Relaxed structures: I41/amd NbBO4(100) on P4mm BaTiO3(110)

2 cells of NbBO4(100) on 3 of BaTiO3(110), with [001] along [1-10]; the film is strained by +2.6% and −2.6% in the plane and −0.5% along its normal. The learned potential PET-MAD placed the film on the substrate, for up to three pairs of terminations. DFT then relaxed up to 6 Å on each side of the interface, with the rest of the substrate held and the rest of the film rigid, and the same atoms of each slab alone.

The interface (24 B, 21 Ba, 24 Nb, 159 O and 21 Ti atoms), relaxed in r2SCAN+rVV10:
249
Lattice="0 5.6231 0 -12.1137 0 0 0 0 51.2" pbc="T T F"
O -10.14 1.396 6.7
O -6.103 1.396 6.7
O -2.065 1.396 6.7
Ba -8.078 5.618 7.721
Ba -4.04 5.618 7.721
Ba -0.002 5.618 7.721
O -8.149 2.929 7.883
O -4.111 2.929 7.883
O -0.073 2.929 7.883
Ti -10.055 2.592 7.963
Ti -6.017 2.592 7.963
Ti -1.979 2.592 7.963
O -10.158 4.353 9.206
O -6.12 4.353 9.206
O -2.082 4.353 9.206
O -10.129 1.456 9.37
O -6.091 1.456 9.37
O -2.053 1.456 9.37
Ba -12.098 2.79 10.72
Ba -8.06 2.79 10.72
Ba -4.022 2.79 10.72
Ti -10.01 5.542 10.676
Ti -5.972 5.542 10.676
Ti -1.934 5.542 10.676
O -8.167 5.612 10.674
O -4.129 5.612 10.674
O -0.091 5.612 10.674
O -10.139 1.406 12.102
O -6.101 1.406 12.102
O -2.063 1.406 12.102
O -10.139 4.217 12.102
O -6.101 4.217 12.102
O -2.063 4.217 12.102
Ba -12.101 0 13.508
Ba -8.063 0 13.508
Ba -4.025 0 13.508
Ti -10.026 2.812 13.508
O -8.161 2.812 13.508
Ti -5.989 2.812 13.508
O -4.123 2.812 13.508
Ti -1.951 2.812 13.508
O -0.085 2.812 13.508
O -10.139 1.406 14.914
O -6.101 1.406 14.914
O -2.063 1.406 14.914
O -10.139 4.217 14.914
O -6.101 4.217 14.914
O -2.063 4.217 14.914
Ti -10.026 0 16.319
O -8.161 0 16.319
Ti -5.989 0 16.319
O -4.123 0 16.319
Ti -1.951 0 16.319
O -0.085 0 16.319
Ba -12.101 2.812 16.319
Ba -8.063 2.812 16.319
Ba -4.025 2.812 16.319
O -10.139 1.406 17.725
O -6.101 1.406 17.725
O -2.063 1.406 17.725
O -10.139 4.217 17.725
O -6.101 4.217 17.725
O -2.063 4.217 17.725
Ba -12.101 0 19.131
Ba -8.063 0 19.131
Ba -4.025 0 19.131
Ti -10.026 2.812 19.131
O -8.161 2.812 19.131
Ti -5.989 2.812 19.131
O -4.123 2.812 19.131
Ti -1.951 2.812 19.131
O -0.085 2.812 19.131
O -10.14 1.432 20.536
O -6.112 1.427 20.536
O -2.066 1.409 20.511
O -2.063 4.209 20.527
O -10.133 4.231 20.566
O -6.109 4.232 20.568
O -8.193 0.024 21.944
O -4.152 0.011 21.943
O -0.06 0.016 21.941
Ba -8.063 2.825 21.937
Ba -3.962 2.817 21.897
Ba -0.035 2.825 21.924
Ti -10.054 5.606 21.922
Ti -5.96 5.606 21.924
Ti -1.925 0.025 22.014
O -2.068 1.405 23.296
O -10.139 1.471 23.34
O -6.106 1.489 23.33
O -10.156 4.337 23.437
O -6.138 4.349 23.442
O -2.079 4.292 23.374
O -4.056 2.862 24.542
Ti -10.057 2.767 24.641
Ti -5.857 2.763 24.633
O -0.173 2.875 24.582
Ba -8.064 0.032 24.71
O -8.236 2.841 24.773
Ti -1.942 2.833 24.796
Ba -3.998 5.584 24.907
Ba -0.039 5.596 24.909
O -2.054 1.306 26.015
O -5.827 1.626 26.066
O -10.526 1.676 26.057
O -2.066 4.088 26.365
O -10.977 4.08 26.807
O -5.266 4.058 26.797
O -8.108 4.721 27.031
O -4.022 0.368 27.701
O -0.107 0.373 27.733
B -2.069 3.594 27.739
Nb -2.059 0.867 27.915
Nb -5.144 2.243 27.892
Nb -11.102 2.263 27.877
O -3.187 2.632 27.934
O -0.947 2.643 27.947
B -11.082 4.996 27.922
B -5.151 4.982 27.914
O -9.168 2.654 28.04
B -8.117 3.692 28.042
O -10.039 0.391 28.121
O -7.054 2.662 28.092
O -6.191 0.373 28.152
Nb -8.115 0.81 28.178
O -2.073 4.649 28.785
O -5.043 4.053 29.049
O -11.171 4.061 29.055
O -8.136 4.58 29.217
O -2.066 1.231 29.923
O -11.159 1.808 29.93
O -5.073 1.805 29.932
O -8.126 1.234 30.028
B -11.152 0.84 31.03
B -5.093 0.837 31.034
B -2.059 2.194 31.036
O -3.144 3.194 31.02
O -0.982 3.2 31.009
Nb -11.148 3.621 31.027
Nb -5.088 3.623 31.027
Nb -2.062 5.016 31.021
O -6.173 5.462 31.048
O -3.983 5.472 31.025
O -0.142 5.466 31.014
B -8.116 2.236 31.117
O -9.217 3.179 31.104
O -7.022 3.187 31.092
Nb -8.122 5.028 31.114
O -10.066 5.47 31.061
O -8.099 1.242 32.163
O -2.042 1.242 32.163
O -11.167 1.786 32.162
O -5.11 1.786 32.162
O -11.133 4.053 33.031
O -5.077 4.053 33.031
O -8.135 4.598 33.031
O -2.078 4.598 33.031
O -10.064 0.38 34.141
O -6.191 0.369 34.145
O -4.007 0.38 34.141
O -0.134 0.369 34.145
Nb -8.119 0.81 34.144
Nb -2.062 0.81 34.144
Nb -11.147 2.217 34.144
Nb -5.09 2.217 34.144
O -9.203 2.648 34.142
O -3.146 2.648 34.142
O -7.019 2.657 34.147
O -0.962 2.657 34.147
B -8.122 3.637 34.143
B -2.066 3.637 34.143
B -11.145 5.014 34.143
B -5.088 5.014 34.143
O -11.127 4.053 35.255
O -5.071 4.053 35.255
O -8.138 4.597 35.255
O -2.082 4.597 35.255
O -8.105 1.241 36.124
O -2.048 1.241 36.124
O -11.163 1.786 36.123
O -5.106 1.786 36.123
B -11.151 0.825 37.236
B -5.094 0.825 37.236
B -8.117 2.203 37.235
B -2.06 2.203 37.235
O -9.219 3.181 37.237
O -7.035 3.192 37.234
O -3.163 3.181 37.237
O -0.978 3.192 37.234
Nb -11.147 3.622 37.236
Nb -5.091 3.622 37.236
Nb -8.118 5.028 37.236
Nb -2.061 5.028 37.236
O -10.048 5.468 37.239
O -6.175 5.46 37.234
O -3.991 5.468 37.239
O -0.118 5.46 37.234
O -8.099 1.242 38.347
O -2.042 1.242 38.347
O -11.167 1.786 38.347
O -5.11 1.786 38.347
O -11.133 4.053 39.216
O -5.077 4.053 39.216
O -8.135 4.598 39.215
O -2.078 4.598 39.215
O -10.055 0.37 40.319
O -6.185 0.361 40.318
O -3.998 0.37 40.319
O -0.128 0.361 40.318
Nb -8.118 0.82 40.326
Nb -2.061 0.82 40.326
Nb -11.149 2.207 40.325
Nb -5.092 2.207 40.325
O -9.212 2.658 40.318
O -7.026 2.665 40.32
O -3.155 2.658 40.318
O -0.969 2.665 40.32
B -8.124 3.639 40.322
B -2.067 3.639 40.322
B -11.144 5.01 40.323
B -5.087 5.01 40.323
O -11.144 4.029 41.442
O -5.087 4.029 41.442
O -8.122 4.621 41.442
O -2.065 4.621 41.442
O -8.12 1.288 42.278
O -2.063 1.288 42.278
O -11.146 1.737 42.279
O -5.089 1.737 42.279
Nb -11.147 3.522 43.383
Nb -5.09 3.522 43.383
Nb -8.119 5.126 43.382
Nb -2.063 5.126 43.382
B -11.149 0.843 43.551
B -5.092 0.843 43.551
B -8.119 2.183 43.55
B -2.062 2.183 43.55
O -9.186 3.228 43.567
O -7.053 3.229 43.564
O -3.129 3.228 43.567
O -0.997 3.229 43.564
O -10.081 5.423 43.57
O -6.159 5.423 43.565
O -4.024 5.423 43.57
O -0.102 5.423 43.565
O -8.118 1.123 44.494
O -2.061 1.123 44.494
O -11.148 1.906 44.495
O -5.091 1.906 44.495

The strained slab of I41/amd NbBO4(100) alone (24 B, 24 Nb and 96 O atoms), relaxed in r2SCAN+rVV10:
144
Lattice="0 5.6231 0 -12.1137 0 0 0 0 30.72" pbc="T T F"
O -11.149 3.931 6.571
O -5.092 3.93 6.57
O -8.119 4.725 6.57
O -2.063 4.725 6.57
O -10.084 0.427 7.477
O -6.156 0.427 7.481
O -4.027 0.427 7.477
O -0.099 0.427 7.481
O -9.184 2.605 7.477
O -7.055 2.606 7.482
O -3.127 2.605 7.477
O -0.999 2.606 7.482
B -8.12 3.652 7.513
B -2.063 3.652 7.513
B -11.148 5.004 7.513
B -5.091 5.004 7.513
Nb -8.12 0.72 7.665
Nb -2.063 0.72 7.665
Nb -11.148 2.312 7.665
Nb -5.091 2.312 7.665
O -11.144 4.115 8.773
O -5.087 4.115 8.772
O -8.124 4.541 8.773
O -2.067 4.541 8.773
O -8.12 1.213 9.605
O -2.063 1.213 9.605
O -11.149 1.82 9.604
O -5.092 1.819 9.605
B -11.152 0.833 10.729
B -5.095 0.832 10.729
B -8.116 2.2 10.73
B -2.059 2.2 10.73
O -9.216 3.172 10.731
O -7.025 3.181 10.725
O -3.159 3.172 10.731
O -0.968 3.181 10.725
Nb -11.147 3.638 10.726
Nb -5.09 3.638 10.726
Nb -8.121 5.018 10.726
Nb -2.064 5.018 10.726
O -10.052 5.484 10.732
O -6.187 5.475 10.725
O -3.995 5.484 10.732
O -0.129 5.475 10.725
O -8.1 1.244 11.834
O -2.043 1.244 11.834
O -11.168 1.789 11.833
O -5.111 1.789 11.833
O -11.134 4.055 12.702
O -5.077 4.055 12.702
O -8.136 4.601 12.702
O -2.079 4.601 12.702
O -10.065 0.383 13.812
O -6.192 0.372 13.816
O -4.008 0.383 13.812
O -0.135 0.372 13.816
Nb -8.12 0.813 13.815
Nb -2.063 0.813 13.815
Nb -11.148 2.219 13.815
Nb -5.091 2.219 13.815
O -9.204 2.651 13.812
O -7.02 2.66 13.818
O -3.147 2.651 13.812
O -0.963 2.66 13.818
B -8.123 3.64 13.814
B -2.067 3.64 13.814
B -11.146 5.017 13.814
B -5.089 5.017 13.814
O -11.128 4.056 14.926
O -5.072 4.056 14.926
O -8.139 4.6 14.925
O -2.083 4.6 14.925
O -8.106 1.244 15.794
O -2.049 1.244 15.794
O -11.164 1.789 15.794
O -5.107 1.789 15.794
B -11.152 0.828 16.906
B -5.095 0.828 16.906
B -8.118 2.206 16.906
B -2.061 2.206 16.906
O -9.22 3.184 16.908
O -7.036 3.195 16.904
O -3.163 3.184 16.908
O -0.979 3.195 16.904
Nb -11.148 3.625 16.907
Nb -5.092 3.625 16.907
Nb -8.119 5.031 16.907
Nb -2.062 5.031 16.907
O -10.049 5.471 16.91
O -6.176 5.462 16.905
O -3.992 5.471 16.91
O -0.119 5.462 16.905
O -8.1 1.244 18.018
O -2.043 1.244 18.018
O -11.168 1.789 18.018
O -5.111 1.789 18.018
O -11.134 4.055 18.887
O -5.077 4.055 18.887
O -8.136 4.601 18.886
O -2.079 4.601 18.886
O -10.056 0.373 19.99
O -6.186 0.364 19.989
O -3.999 0.373 19.99
O -0.129 0.364 19.989
Nb -8.119 0.822 19.997
Nb -2.062 0.822 19.997
Nb -11.15 2.209 19.996
Nb -5.093 2.209 19.996
O -9.213 2.66 19.989
O -7.027 2.668 19.991
O -3.156 2.66 19.989
O -0.97 2.668 19.991
B -8.125 3.642 19.993
B -2.068 3.642 19.993
B -11.145 5.013 19.994
B -5.088 5.013 19.994
O -11.145 4.032 21.113
O -5.088 4.032 21.113
O -8.123 4.624 21.112
O -2.066 4.624 21.112
O -8.121 1.291 21.948
O -2.064 1.291 21.948
O -11.147 1.74 21.95
O -5.09 1.74 21.95
Nb -11.148 3.524 23.054
Nb -5.091 3.524 23.054
Nb -8.12 5.129 23.053
Nb -2.064 5.129 23.053
B -11.15 0.846 23.222
B -5.093 0.846 23.222
B -8.12 2.186 23.221
B -2.063 2.186 23.221
O -9.187 3.231 23.238
O -7.054 3.232 23.235
O -3.131 3.231 23.238
O -0.998 3.232 23.235
O -10.082 5.426 23.24
O -6.16 5.426 23.236
O -4.026 5.426 23.24
O -0.103 5.426 23.236
O -8.119 1.126 24.165
O -2.062 1.126 24.165
O -11.149 1.909 24.166
O -5.093 1.909 24.166
